Relaxed structures: LaSAt

In LaSAt, a fraction x of the S atoms was replaced by Se. Every composition used one cell of 12 atoms with 4 of these sites, and the atoms and the lattice relaxed.

LaSAt (C2/m), relaxed in r2SCAN+D3(BJ) (our DFT code):
{"group": "C2/m", "cell": {"a": 8.201, "b": 4.734, "c": 11.608, "beta": 103.6}, "sites": [["At", "4i", 0.1167, 0.5, 0.8501], ["La", "4i", 0.113, 0, 0.339], ["S", "4i", 0.1983, 0, 0.5946]]}

LaSAt (C2/m), relaxed in rVV10 (our DFT code):
{"group": "C2/m", "cell": {"a": 8.256, "b": 4.767, "c": 11.531, "beta": 103.81}, "sites": [["At", "4i", 0.1189, 0.5, 0.8568], ["La", "4i", 0.112, 0, 0.3361], ["S", "4i", 0.1989, 0, 0.5968]]}

LaSAt (C2/m), relaxed in HSE06+D3(BJ) (our DFT code):
{"group": "C2/m", "cell": {"a": 8.094, "b": 4.674, "c": 11.235, "beta": 103.9}, "sites": [["At", "4i", 0.1194, 0.5, 0.858], ["La", "4i", 0.1116, 0, 0.3349], ["S", "4i", 0.1989, 0, 0.5965]]}

La4SeS3At4 (Cm), relaxed in rVV10 (our DFT code):
{"group": "Cm", "cell": {"a": 22.566, "b": 4.805, "c": 8.338, "beta": 97.1}, "sites": [["At", "2a", 0.07, 0.5, 0.1919], ["At", "2a", 0.0719, 0, 0.6881], ["At", "2a", 0.4283, 0.5, 0.3119], ["At", "2a", 0.429, 0, 0.8072], ["La", "2a", 0.1664, 0, 0.0636], ["La", "2a", 0.1673, 0.5, 0.5481], ["La", "2a", 0.3318, 0, 0.4434], ["La", "2a", 0.3349, 0.5, 0.9455], ["S", "2a", 0.2016, 0, 0.4011], ["S", "2a", 0.2988, 0.5, 0.599], ["S", "2a", 0.2991, 0, 0.1005], ["Se", "2a", 0.201, 0.5, 0.8997]]}

La4SeS3At4 (Cm), relaxed in HSE06+D3(BJ) (our DFT code):
{"group": "Cm", "cell": {"a": 21.958, "b": 4.71, "c": 8.171, "beta": 97.12}, "sites": [["At", "2a", 0.0694, 0.5, 0.1912], ["At", "2a", 0.0715, 0, 0.6885], ["At", "2a", 0.4289, 0.5, 0.312], ["At", "2a", 0.4296, 0, 0.8075], ["La", "2a", 0.1659, 0, 0.0629], ["La", "2a", 0.1667, 0.5, 0.5483], ["La", "2a", 0.3323, 0, 0.4438], ["La", "2a", 0.3354, 0.5, 0.9457], ["S", "2a", 0.2016, 0, 0.4009], ["S", "2a", 0.2987, 0.5, 0.5995], ["S", "2a", 0.2989, 0, 0.1003], ["Se", "2a", 0.2012, 0.5, 0.8995]]}

La2SeSAt2 (Cm), relaxed in r2SCAN+D3(BJ) (our DFT code):
{"group": "Cm", "cell": {"a": 8.337, "b": 4.811, "c": 11.623, "beta": 103.8}, "sites": [["At", "2a", 0.117, 0.5, 0.851], ["At", "2a", 0.3825, 0, 0.1476], ["La", "2a", 0.1114, 0, 0.3343], ["La", "2a", 0.3887, 0.5, 0.666], ["S", "2a", 0.199, 0, 0.5967], ["Se", "2a", 0.3014, 0.5, 0.4043]]}

La2SeSAt2 (Cm), relaxed in rVV10 (our DFT code):
{"group": "Cm", "cell": {"a": 8.399, "b": 4.85, "c": 11.545, "beta": 104.04}, "sites": [["At", "2a", 0.1193, 0.5, 0.858], ["At", "2a", 0.3801, 0, 0.1404], ["La", "2a", 0.1102, 0, 0.3307], ["La", "2a", 0.3898, 0.5, 0.6695], ["S", "2a", 0.1997, 0, 0.5991], ["Se", "2a", 0.3008, 0.5, 0.4023]]}

La2SeSAt2 (Cm), relaxed in SCAN+rVV10 (VASP):
{"group": "Cm", "cell": {"a": 8.329, "b": 4.807, "c": 11.57, "beta": 103.85}, "sites": [["At", "2a", 0.1176, 0.5, 0.8529], ["At", "2a", 0.3824, 0, 0.146], ["La", "2a", 0.1113, 0, 0.3333], ["La", "2a", 0.3887, 0.5, 0.6669], ["S", "2a", 0.1984, 0, 0.5971], ["Se", "2a", 0.3014, 0.5, 0.4037]]}

La2SeSAt2 (started in Cm), relaxed in HSE06+D3(BJ) (our DFT code):
{"group": "R3m", "cell": {"a": 4.751, "c": 32.684}, "sites": [["At", "3a", 0, 0, 0.3798], ["At", "3a", 0, 0, 0.6197], ["La", "3a", 0, 0, 0.1099], ["La", "3a", 0, 0, 0.8901], ["S", "3a", 0, 0, 0.1995], ["Se", "3a", 0, 0, 0.8008]]}

La4Se3SAt4 (Cm), relaxed in rVV10 (our DFT code):
{"group": "Cm", "cell": {"a": 22.555, "b": 4.886, "c": 8.483, "beta": 97.25}, "sites": [["At", "2a", 0.0693, 0, 0.6918], ["At", "2a", 0.0715, 0.5, 0.1879], ["At", "2a", 0.4296, 0, 0.8127], ["At", "2a", 0.4304, 0.5, 0.3073], ["La", "2a", 0.1638, 0.5, 0.5627], ["La", "2a", 0.1645, 0, 0.0473], ["La", "2a", 0.334, 0.5, 0.9441], ["La", "2a", 0.3378, 0, 0.4465], ["S", "2a", 0.2003, 0.5, 0.9], ["Se", "2a", 0.2, 0, 0.3997], ["Se", "2a", 0.2993, 0, 0.1004], ["Se", "2a", 0.2996, 0.5, 0.5997]]}

La4Se3SAt4 (Cm), relaxed in HSE06+D3(BJ) (our DFT code):
{"group": "Cm", "cell": {"a": 21.945, "b": 4.787, "c": 8.304, "beta": 97.23}, "sites": [["At", "2a", 0.0693, 0, 0.6928], ["At", "2a", 0.0701, 0.5, 0.187], ["At", "2a", 0.4289, 0, 0.8121], ["At", "2a", 0.4311, 0.5, 0.3084], ["La", "2a", 0.1618, 0.5, 0.5532], ["La", "2a", 0.1656, 0, 0.0557], ["La", "2a", 0.336, 0.5, 0.9523], ["La", "2a", 0.3366, 0, 0.4382], ["S", "2a", 0.2997, 0, 0.0998], ["Se", "2a", 0.2005, 0, 0.4007], ["Se", "2a", 0.2009, 0.5, 0.899], ["Se", "2a", 0.2995, 0.5, 0.6007]]}

LaSeAt (R-3m), relaxed in r2SCAN+D3(BJ) (our DFT code):
{"group": "R-3m", "cell": {"a": 4.888, "c": 33.855}, "sites": [["At", "6c", 0, 0, 0.1177], ["La", "6c", 0, 0, 0.3901], ["Se", "6c", 0, 0, 0.3008]]}

LaSeAt (R-3m), relaxed in rVV10 (our DFT code):
{"group": "R-3m", "cell": {"a": 4.931, "c": 33.548}, "sites": [["At", "6c", 0, 0, 0.3798], ["La", "6c", 0, 0, 0.1085], ["Se", "6c", 0, 0, 0.2]]}

LaSeAt (started in R-3m), relaxed in SCAN+rVV10 (VASP):
{"group": "C2/m", "cell": {"a": 8.463, "b": 4.888, "c": 11.598, "beta": 104.13}, "sites": [["At", "4i", 0.1184, 0.5, 0.8541], ["La", "4i", 0.11, 0, 0.3294], ["Se", "4i", 0.1993, 0, 0.5983]]}

LaSeAt (started in R-3m), relaxed in HSE06+D3(BJ) (our DFT code):
{"group": "C2/m", "cell": {"a": 8.36, "b": 4.827, "c": 11.225, "beta": 104.38}, "sites": [["At", "4i", 0.1205, 0.5, 0.8614], ["La", "4i", 0.1083, 0, 0.3248], ["Se", "4i", 0.1998, 0, 0.5996]]}
